Relaxed surfaces of BiRu2O6 (P-31m)

Miller indices refer to the conventional cell with roughly a = 5.3 Å, c = 4.9 Å. A slab's termination, or an adsorbate's site, needn't be the most stable one. Unless it was free, the lattice is the bulk crystal's, which may come from another functional.

A (10-12) slab (10 Bi, 60 O and 20 Ru atoms), relaxed in r2SCAN+rVV10:
90
Lattice="5.1899 0 0 0 20.4491 0 0 0 24.9001" pbc="T T F"
O 1.995 1.243 6.667
O 1.995 11.467 6.667
O 3.07 8.567 7.129
O 3.07 18.792 7.129
Ru 2.869 0.123 7.589
Ru 2.869 10.347 7.589
O 0.933 6.977 8.011
O 0.933 17.202 8.011
O 4.308 0.794 8.424
Bi 2.572 3.993 8.39
O 4.308 11.018 8.424
Bi 2.572 14.217 8.39
O 3.495 5.89 8.549
O 3.495 16.114 8.549
Ru 2.551 7.685 8.815
Ru 2.551 17.909 8.815
O 1.838 9.513 8.961
O 1.838 19.738 8.961
O 0.744 4.516 9.316
O 0.744 14.74 9.316
Ru 5.175 6.416 9.54
Ru 5.175 16.64 9.54
O 4.199 8.1 9.816
O 4.199 18.324 9.816
O 3.469 3.217 10.127
O 3.469 13.442 10.126
Bi 5.188 10.168 10.336
Bi 5.188 20.393 10.336
O 1.626 7.024 10.431
O 1.626 17.249 10.432
O 0.925 2.028 10.702
O 0.925 12.253 10.702
Ru 5.18 3.783 11.037
Ru 5.18 14.007 11.037
O 4.489 5.616 11.235
O 4.489 15.84 11.235
O 3.301 0.593 11.43
O 3.301 10.818 11.43
Ru 2.536 2.425 11.772
Ru 2.536 12.649 11.772
O 1.579 4.168 12.045
O 1.579 14.393 12.045
O 1.006 9.452 12.349
O 1.006 19.676 12.349
Bi 2.595 6.273 12.45
Bi 2.595 16.497 12.45
O 4.184 3.094 12.551
O 4.184 13.319 12.551
O 3.611 8.378 12.855
O 3.611 18.603 12.855
Ru 2.654 10.121 13.128
Ru 2.654 20.346 13.128
O 1.889 1.728 13.47
O 1.889 11.953 13.47
O 0.701 6.93 13.665
O 0.701 17.155 13.665
Ru 0.01 8.763 13.863
Ru 0.01 18.988 13.863
O 4.265 0.293 14.198
O 4.265 10.518 14.198
O 3.564 5.522 14.469
O 3.564 15.746 14.469
Bi 0.002 2.378 14.564
Bi 0.002 12.602 14.565
O 1.721 9.329 14.774
O 1.721 19.554 14.774
O 0.991 4.446 15.084
O 0.991 14.671 15.084
Ru 0.014 6.13 15.36
Ru 0.015 16.355 15.36
O 4.446 8.03 15.584
O 4.446 18.255 15.584
O 3.352 3.032 15.939
O 3.352 13.257 15.939
Ru 2.638 4.861 16.085
Ru 2.638 15.086 16.085
O 1.695 6.656 16.351
O 1.695 16.881 16.351
O 0.882 1.528 16.476
Bi 2.618 8.553 16.51
O 0.882 11.752 16.476
Bi 2.618 18.778 16.51
O 4.257 5.569 16.889
O 4.257 15.793 16.889
Ru 2.321 2.199 17.311
Ru 2.321 12.423 17.311
O 2.12 3.979 17.771
O 2.12 14.203 17.771
O 3.195 1.079 18.233
O 3.195 11.303 18.233

A (10-11) slab (8 Bi, 48 O and 16 Ru atoms), relaxed in r2SCAN+rVV10:
72
Lattice="5.1899 0 0 0 13.257 0 0 0 26.7072" pbc="T T F"
O 5.02 5.346 7.289
O 2.423 11.973 7.289
O 3.617 2.875 7.378
O 1.021 9.502 7.379
O 0.995 2.28 7.959
O 3.59 8.908 7.96
Ru 5.169 3.851 8.124
Ru 2.574 10.479 8.124
Bi 2.396 6.577 8.433
Bi 4.991 13.206 8.433
Ru 2.623 2.788 8.936
O 1.761 4.551 8.873
Ru 0.028 9.417 8.936
O 4.356 11.179 8.873
O 3.259 0.885 9.299
O 0.664 7.514 9.299
O 4.278 3.649 9.751
O 1.683 10.278 9.751
O 3.321 6.498 10.358
O 0.726 13.126 10.358
O 1.777 2.454 10.727
O 4.372 9.083 10.727
Ru 2.43 0.646 11.1
Ru 5.025 7.275 11.101
O 0.726 5.574 11.491
O 3.321 12.202 11.491
Bi 0.036 3.418 11.904
Bi 2.631 10.046 11.904
O 4.027 1.328 12.007
O 1.432 7.956 12.008
Ru 2.456 6.306 12.201
Ru 5.05 12.935 12.201
O 3.282 4.602 12.61
O 0.687 11.231 12.61
O 1.434 0.703 12.783
O 4.029 7.331 12.784
O 1.161 3.411 13.924
O 3.756 10.04 13.924
O 1.908 6.14 14.097
O 4.502 12.768 14.097
Ru 2.734 4.436 14.506
Ru 0.139 11.065 14.506
O 3.758 2.786 14.7
O 1.163 9.415 14.7
Bi 2.559 0.696 14.803
Bi 5.154 7.325 14.803
O 4.464 5.169 15.216
O 1.869 11.797 15.216
Ru 0.165 3.468 15.607
Ru 2.76 10.096 15.607
O 0.818 1.66 15.98
O 3.413 8.288 15.98
O 1.869 4.245 16.349
O 4.464 10.873 16.349
O 3.507 0.465 16.956
O 0.912 7.093 16.956
O 4.526 3.229 17.408
O 1.931 9.857 17.408
Ru 5.162 1.326 17.771
O 3.429 6.191 17.834
Ru 2.567 7.954 17.771
O 0.834 12.82 17.835
Bi 2.794 4.165 18.274
Bi 0.199 10.794 18.274
Ru 2.616 0.264 18.583
Ru 0.021 6.892 18.583
O 1.6 1.834 18.748
O 4.195 8.463 18.748
O 4.169 1.24 19.329
O 1.573 7.868 19.329
O 0.17 5.397 19.418
O 2.767 12.026 19.419

A (0001) slab (12 Bi, 72 O and 24 Ru atoms), relaxed in r2SCAN+rVV10 with the first 38 atoms held:
108
Lattice="5.1899 0 0 0 8.9892 0 0 0 43.6914" pbc="T T F"
Bi 0 0 16.974
Bi 2.595 4.495 16.974
O 3.295 0 18.344
O 0.947 1.641 18.344
O 3.542 2.854 18.344
O 0.7 4.495 18.344
O 3.542 6.135 18.344
O 0.947 7.348 18.344
Ru 2.595 1.498 19.41
Ru 0 2.996 19.41
Ru 0 5.993 19.41
Ru 2.595 7.491 19.41
O 1.895 0 20.475
O 4.243 1.641 20.475
O 1.648 2.854 20.475
O 4.489 4.495 20.475
O 1.648 6.135 20.475
O 4.243 7.348 20.475
Bi 0 0 21.846
Bi 2.595 4.495 21.846
O 3.295 0 23.216
O 0.947 1.641 23.216
O 3.542 2.854 23.216
O 0.7 4.495 23.216
O 3.542 6.135 23.216
O 0.947 7.348 23.216
Ru 2.595 1.498 24.282
Ru 0 2.996 24.282
Ru 0 5.993 24.282
Ru 2.595 7.491 24.282
O 1.895 0 25.347
O 4.243 1.641 25.347
O 1.648 2.854 25.347
O 4.489 4.495 25.347
O 1.648 6.135 25.347
O 4.243 7.348 25.347
Bi 0 0 26.718
Bi 2.595 4.495 26.718
Bi 5.189 0 7.545
O 3.387 0 8.619
O 0.921 1.564 8.57
O 3.535 2.781 8.592
O 0.633 4.495 8.593
O 3.535 6.208 8.592
O 0.921 7.426 8.57
Ru 5.164 3.03 9.634
Ru 5.164 5.959 9.634
Ru 2.629 1.542 9.682
Ru 2.629 7.447 9.682
O 1.914 0 10.744
O 1.643 2.879 10.716
O 4.473 4.495 10.696
O 1.643 6.11 10.716
O 4.236 1.692 10.769
O 4.236 7.297 10.769
Bi 0.051 0 12.096
Bi 2.54 4.495 12.085
O 3.308 0 13.484
O 0.951 1.633 13.462
O 3.531 2.848 13.482
O 0.684 4.495 13.458
O 3.531 6.141 13.482
O 0.951 7.356 13.462
Ru 2.597 1.498 14.522
Ru 5.188 2.995 14.55
Ru 5.188 5.995 14.55
Ru 2.597 7.491 14.522
O 1.9 0 15.605
O 4.25 1.651 15.603
O 1.643 2.86 15.605
O 4.489 4.495 15.598
O 1.643 6.129 15.605
O 4.25 7.338 15.603
O 3.296 0 28.094
O 0.952 1.634 28.087
O 3.535 2.843 28.089
O 0.695 4.495 28.087
O 3.535 6.146 28.089
O 0.952 7.355 28.087
Ru 2.598 1.5 29.142
Ru 2.598 7.489 29.142
Ru 5.188 2.997 29.169
Ru 5.188 5.993 29.169
O 1.912 0 30.234
O 4.254 1.647 30.209
O 1.644 2.862 30.23
O 4.477 4.495 30.207
O 1.644 6.128 30.23
O 4.254 7.342 30.209
Bi 0.054 0 31.606
Bi 2.543 4.495 31.596
O 3.549 2.802 32.922
O 0.681 4.495 32.948
O 3.549 6.187 32.922
O 3.312 0 32.995
O 0.952 1.615 32.976
O 0.952 7.374 32.976
Ru 5.156 2.953 34.01
Ru 5.156 6.037 34.01
Ru 2.621 1.464 34.058
Ru 2.621 7.525 34.058
O 1.962 0 35.099
O 4.249 1.713 35.099
O 1.674 2.931 35.122
O 4.397 4.495 35.072
O 1.674 6.058 35.122
O 4.249 7.276 35.099
Bi 2.596 4.495 36.146
